Relaxed structures from a DFT study of Ga on Sn's site next to Nb on Sn's site in SnO2 (P42/mnm)

They can include metastable forms, forms that only their symmetry keeps from distorting, and reference structures, such as a clean host or a free molecule. Many lattices were held, and may come from another functional. Learned potentials proposed many of the starting structures, and made any amorphous part.

A supercell with the defect (1 Ga, 1 Nb, 80 O and 38 Sn atoms), relaxed in r2SCAN:
120
Lattice="9.5191 -4.7596 -6.4013 -4.7596 -9.5191 6.4013 -9.5191 4.7596 -6.4013" pbc="T T T"
Ga 0.004 -0.004 -12.719
O 0.911 -0.913 -11.234
O 1.444 -3.307 -9.601
O -1.449 -1.451 -9.591
Sn 0 0 -9.627
O -3.295 1.454 -9.601
O -3.837 -5.692 -8.009
O -0.936 -3.842 -7.997
O 3.823 -3.829 -7.997
Sn -2.382 -2.378 -8.004
Sn 2.364 -2.376 -8
O -3.833 -0.923 -7.996
O 0.917 -0.921 -7.993
O -5.675 0.922 -8.002
O -3.367 -8.125 -6.424
O -1.476 -6.237 -6.396
O 3.307 -6.213 -6.403
Sn -4.759 -4.762 -6.404
Sn -0.017 -4.77 -6.398
Sn 4.762 -4.752 -6.404
O -3.304 -3.304 -6.401
O 1.434 -3.298 -6.393
O 6.215 -3.298 -6.415
O -6.216 -1.451 -6.4
O -1.454 -1.452 -6.386
Sn -4.759 0.007 -6.396
Sn 0 0 -6.381
O -3.286 1.449 -6.392
O -8.064 1.45 -6.414
O -5.668 -8.608 -4.835
O -0.937 -8.608 -4.808
O 3.842 -8.59 -4.806
Sn -7.109 -7.164 -4.808
Sn -2.425 -7.185 -4.819
Sn 2.38 -7.139 -4.803
Sn 7.185 -7.094 -4.819
O -3.837 -5.685 -4.803
O 0.919 -5.688 -4.805
O 5.696 -5.671 -4.807
O -5.673 -3.828 -4.799
O -0.929 -3.828 -4.796
O 3.833 -3.834 -4.802
Sn -7.139 -2.38 -4.8
Sn -2.388 -2.381 -4.798
Sn 2.367 -2.383 -4.795
O -8.605 -0.933 -4.799
O -3.83 -0.914 -4.791
O -5.697 0.936 -4.805
Sn -7.168 2.402 -4.807
O 0.902 -0.906 -4.722
O -1.464 -10.974 -3.199
Sn -0.007 -9.52 -3.203
Sn 4.773 -9.502 -3.203
O -3.311 -8.068 -3.189
O 1.454 -8.065 -3.203
O 6.228 -8.048 -3.219
O -6.203 -6.214 -3.201
O -1.468 -6.231 -3.22
O 3.306 -6.214 -3.203
Sn -9.504 -4.778 -3.202
Sn -4.749 -4.753 -3.198
Sn -0.013 -4.777 -3.203
Sn 4.767 -4.758 -3.203
O -8.06 -3.309 -3.199
O -3.289 -3.286 -3.185
O 1.455 -3.323 -3.197
O -10.989 -1.474 -3.185
O -6.218 -1.451 -3.199
O -1.422 -1.421 -3.204
Sn -9.529 -0.007 -3.198
Sn -4.775 0.017 -3.202
O -3.315 1.471 -3.2
Nb 0 0 -3.085
O 0.91 -0.912 -1.662
Sn 2.373 -11.885 -1.603
O 0.915 -10.441 -1.601
O -5.676 -8.599 -1.592
O -0.927 -8.597 -1.595
O 3.845 -8.585 -1.601
Sn -7.123 -7.143 -1.599
Sn -2.377 -7.141 -1.602
Sn 2.38 -7.139 -1.601
O -8.582 -5.691 -1.595
O -3.823 -5.678 -1.596
O 0.915 -5.694 -1.601
O -10.452 -3.853 -1.61
O -5.675 -3.831 -1.597
O -0.923 -3.828 -1.607
Sn -11.923 -2.411 -1.581
Sn -7.139 -2.38 -1.599
Sn 2.385 -2.393 -1.602
Sn -2.356 -2.349 -1.581
O -8.603 -0.929 -1.596
O -3.826 -0.907 -1.61
O -1.473 -10.968 0.01
O 3.305 -10.97 -0.013
Sn 0 -9.526 0.006
O -3.306 -8.068 0.016
O 1.457 -8.069 0.002
O -10.975 -6.222 -0.013
O -6.193 -6.221 0.008
O -1.456 -6.216 0
Sn -9.521 -4.767 -0.002
Sn -0.001 -4.758 -0.002
Sn -4.742 -4.749 0.003
O -8.067 -3.306 -0.002
O -3.284 -3.282 0.005
O -1.393 -1.395 -0.023
O 0.938 -10.457 1.597
O -0.929 -8.605 1.611
Sn -7.127 -7.136 1.606
Sn -2.371 -7.139 1.603
O -8.593 -5.685 1.599
O -3.831 -5.691 1.605
O -0.923 -3.834 1.599
O -5.661 -8.613 1.679
O -1.446 -10.989 3.202
O -3.336 -8.099 3.197
O -6.216 -6.194 3.204
O -5.672 -8.605 4.732
